Relaxed crystal structures

Li3ScIr2Sb2 (I-42d), relaxed in r2SCAN:
{"group": "I-42d", "cell": {"a": 6.341, "c": 12.745}, "sites": [["Sc", "4a", 0, 0, 0], ["Li", "4b", 0, 0, 0.5], ["Sb", "8c", 0, 0, 0.2489], ["Li", "8d", 0.2815, 0.25, 0.125], ["Ir", "8d", 0.7555, 0.25, 0.125]]}

Li3MgPt2Sb2 (I-42d), relaxed in r2SCAN:
{"group": "I-42d", "cell": {"a": 6.387, "c": 12.858}, "sites": [["Mg", "4a", 0, 0, 0], ["Li", "4b", 0, 0, 0.5], ["Sb", "8c", 0, 0, 0.2505], ["Li", "8d", 0.2675, 0.25, 0.125], ["Pt", "8d", 0.757, 0.25, 0.125]]}

Li3Pt2Sb2 (I-42d), no spin, relaxed in r2SCAN:
{"group": "I-42d", "cell": {"a": 6.271, "c": 12.18}, "sites": [["Li", "4b", 0, 0, 0.5], ["Pt", "8c", 0, 0, 0.265], ["Li", "8d", 0.223, 0.25, 0.125], ["Sb", "8d", 0.7755, 0.25, 0.125]]}

Li3Ni2Sb2 (I-42d), relaxed in r2SCAN:
{"group": "I-42d", "cell": {"a": 6.015, "c": 11.799}, "sites": [["Li", "4b", 0, 0, 0.5], ["Ni", "8c", 0, 0, 0.2597], ["Li", "8d", 0.2259, 0.25, 0.125], ["Sb", "8d", 0.7704, 0.25, 0.125]]}

Li4NiPtSb2 (I-42d), relaxed in r2SCAN:
{"group": "I-42d", "cell": {"a": 6.22, "c": 12.331}, "sites": [["Ni", "4a", 0, 0, 0], ["Pt", "4b", 0, 0, 0.5], ["Li", "8c", 0, 0, 0.2625], ["Li", "8d", 0.2426, 0.25, 0.125], ["Sb", "8d", 0.7724, 0.25, 0.125]]}

Li8Cu3Sb4 (P-43m), no spin, relaxed in r2SCAN:
{"group": "P-43m", "cell": {"a": 6.285}, "sites": [["Cu", "3c", 0, 0.5, 0.5], ["Li", "1b", 0.5, 0.5, 0.5], ["Li", "3d", 0.5, 0, 0], ["Li", "4e", 0.2424, 0.2424, 0.2424], ["Sb", "4e", 0.7491, 0.7491, 0.7491]]}

Li3MgIr2Sb2 (I-42d), relaxed in PBE:
{"group": "I-42d", "cell": {"a": 6.36, "c": 12.671}, "sites": [["Mg", "4a", 0, 0, 0], ["Li", "4b", 0, 0, 0.5], ["Sb", "8c", 0, 0, 0.2508], ["Li", "8d", 0.2635, 0.25, 0.125], ["Ir", "8d", 0.7569, 0.25, 0.125]]}

Li10Ni2Pt3Sb5 (C2), relaxed in r2SCAN:
{"group": "C2", "cell": {"a": 13.886, "b": 6.222, "c": 9.861, "beta": 134.97}, "sites": [["Pt", "2a", 0, 0, 0], ["Ni", "4c", 0.8979, 0.5055, 0.5976], ["Pt", "4c", 0.8015, 0.005, 0.203], ["Li", "2a", 0, 0.5232, 0], ["Li", "4c", 0.9087, 0.9977, 0.5981], ["Li", "4c", 0.7821, 0.5039, 0.183], ["Li", "2b", 0, 0.2628, 0.5], ["Li", "4c", 0.0997, 0.7493, 0.8953], ["Li", "4c", 0.6973, 0.755, 0.2994], ["Sb", "2b", 0, 0.7276, 0.5], ["Sb", "4c", 0.0916, 0.2686, 0.8874], ["Sb", "4c", 0.7038, 0.2553, 0.3164]]}

Li8Cu3Sb4 (P-43m), relaxed in r2SCAN:
{"group": "P-43m", "cell": {"a": 6.285}, "sites": [["Cu", "3c", 0, 0.5, 0.5], ["Li", "1b", 0.5, 0.5, 0.5], ["Li", "3d", 0.5, 0, 0], ["Li", "4e", 0.2423, 0.2423, 0.2423], ["Sb", "4e", 0.7491, 0.7491, 0.7491]]}

Li8Cu3Sb4 (P-43m), relaxed in PBE:
{"group": "P-43m", "cell": {"a": 6.319}, "sites": [["Cu", "3c", 0, 0.5, 0.5], ["Li", "1b", 0.5, 0.5, 0.5], ["Li", "3d", 0.5, 0, 0], ["Li", "4e", 0.2439, 0.2439, 0.2439], ["Sb", "4e", 0.7506, 0.7506, 0.7506]]}

Li3Pt2Sb2 (P-4m2), no spin, relaxed in r2SCAN:
{"group": "P-4m2", "cell": {"a": 4.385, "c": 6.277}, "sites": [["Pt", "1a", 0, 0, 0], ["Pt", "1c", 0.5, 0.5, 0.5], ["Li", "1b", 0.5, 0.5, 0], ["Sb", "2g", 0, 0.5, 0.2613], ["Li", "2g", 0, 0.5, 0.7341]]}
